Relaxed crystal structures

Ta4NiP (P4/nbm), relaxed in r2SCAN:
{"group": "P4/nbm", "origin": 2, "cell": {"a": 6.13, "c": 4.925}, "sites": [["Ta", "8m", 0.0897, 0.9103, 0.2475], ["Ni", "2a", 0.25, 0.25, 0], ["P", "2b", 0.25, 0.25, 0.5]]}

NiTa3N2 (P-6m2), relaxed in PBEsol:
{"group": "P-6m2", "cell": {"a": 2.901, "c": 9.96}, "sites": [["Ta", "1a", 0, 0, 0], ["Ta", "2g", 0, 0, 0.2901], ["N", "2h", "1/3", "2/3", 0.1426], ["Ni", "1f", "2/3", "1/3", 0.5]]}

Ti9Re7Ni2 (P-31m), relaxed in r2SCAN:
{"group": "P-31m", "cell": {"a": 7.547, "c": 5.345}, "sites": [["Re", "1a", 0, 0, 0], ["Ni", "2c", "1/3", "2/3", 0], ["Re", "6k", 0.3368, 0, 0.3295], ["Ti", "1b", 0, 0, 0.5], ["Ti", "2d", "1/3", "2/3", 0.5], ["Ti", "6k", 0.3313, 0, 0.8308]]}

NiTa2N3 (P63/mcm), relaxed in r2SCAN:
{"group": "P6_3/mcm", "cell": {"a": 5.171, "c": 10.478}, "sites": [["Ta", "2b", 0, 0, 0], ["Ni", "4d", "1/3", "2/3", 0], ["Ta", "6g", 0.661, 0, 0.25], ["N", "12k", 0.3297, 0, 0.1201]]}

CoNi2Be3 (P4/mmm), relaxed in r2SCAN:
{"group": "P4/mmm", "cell": {"a": 2.586, "c": 7.706}, "sites": [["Co", "1a", 0, 0, 0], ["Ni", "2g", 0, 0, 0.3328], ["Be", "2h", 0.5, 0.5, 0.1575], ["Be", "1d", 0.5, 0.5, 0.5]]}

Ta2CoNiB2 (Pmc21), relaxed in PBEsol:
{"group": "Pmc2_1", "cell": {"a": 3.282, "b": 6.734, "c": 5.8}, "sites": [["Ta", "2a", 0, 0.9304, 0.025], ["Co", "2a", 0, 0.309, 0.1391], ["B", "2a", 0, 0.3744, 0.7658], ["Ta", "2b", 0.5, 0.5717, 0.9707], ["Ni", "2b", 0.5, 0.193, 0.8545], ["B", "2b", 0.5, 0.1314, 0.2323]]}

Ti9Re7Ni2 (Cmmm), relaxed in r2SCAN:
{"group": "Cmmm", "cell": {"a": 4.362, "b": 38.96, "c": 3.105}, "sites": [["Re", "2a", 0, 0, 0], ["Ni", "4i", 0, 0.111, 0], ["Re", "4i", 0, 0.2216, 0], ["Re", "4i", 0, 0.3352, 0], ["Re", "4i", 0, 0.4429, 0], ["Ti", "2c", 0.5, 0, 0.5], ["Ti", "4j", 0, 0.3892, 0.5], ["Ti", "4j", 0, 0.2785, 0.5], ["Ti", "4j", 0, 0.1663, 0.5], ["Ti", "4j", 0, 0.0554, 0.5]]}

Ta3WNiSi (Cmm2), relaxed in PBEsol:
{"group": "Cmm2", "cell": {"a": 8.645, "b": 8.616, "c": 4.886}, "sites": [["W", "4d", 0.1551, 0, 0.25], ["Ta", "4e", 0, 0.3405, 0.2464], ["Ta", "4e", 0, 0.1595, 0.7575], ["Ta", "4d", 0.3387, 0, 0.7579], ["Ni", "4c", 0.25, 0.25, 0.0015], ["Si", "4c", 0.25, 0.25, 0.4943]]}

Ta4NiAs (I422), relaxed in r2SCAN:
{"group": "I422", "cell": {"a": 6.203, "c": 4.989}, "sites": [["Ta", "8j", 0.1586, 0.6586, 0.25], ["Ni", "2a", 0, 0, 0], ["As", "2b", 0, 0, 0.5]]}

Ta4NiP (Cccm), relaxed in r2SCAN:
{"group": "Cccm", "cell": {"a": 8.645, "b": 4.933, "c": 8.675}, "sites": [["Ta", "8l", 0.0891, 0.2495, 0], ["Ta", "8k", 0.25, 0.25, 0.3398], ["Ni", "4a", 0, 0, 0.25], ["P", "4b", 0, 0.5, 0.25]]}

Ta4NiP (Pmc21), relaxed in r2SCAN:
{"group": "Pmc2_1", "cell": {"a": 3.472, "b": 8.067, "c": 6.698}, "sites": [["Ta", "2a", 0, 0.9095, 0.03], ["Ta", "2a", 0, 0.307, 0.1355], ["P", "2a", 0, 0.3912, 0.7516], ["Ta", "2b", 0.5, 0.5744, 0.9652], ["Ta", "2b", 0.5, 0.1842, 0.8464], ["Ni", "2b", 0.5, 0.114, 0.2516]]}
